Relaxed crystal structures

LaSbO4 (Cmc21), no spin, relaxed in r2SCAN:
{"group": "Cmc2_1", "cell": {"a": 3.968, "b": 14.699, "c": 5.61}, "sites": [["La", "4a", 0, 0.1682, 0.172], ["Sb", "4a", 0, 0.4151, 0.216], ["O", "4a", 0, 0.304, 0.4148], ["O", "4a", 0, 0.3359, 0.9403], ["O", "4a", 0, 0.4675, 0.5535], ["O", "4a", 0, 0.9147, 0.243]]}
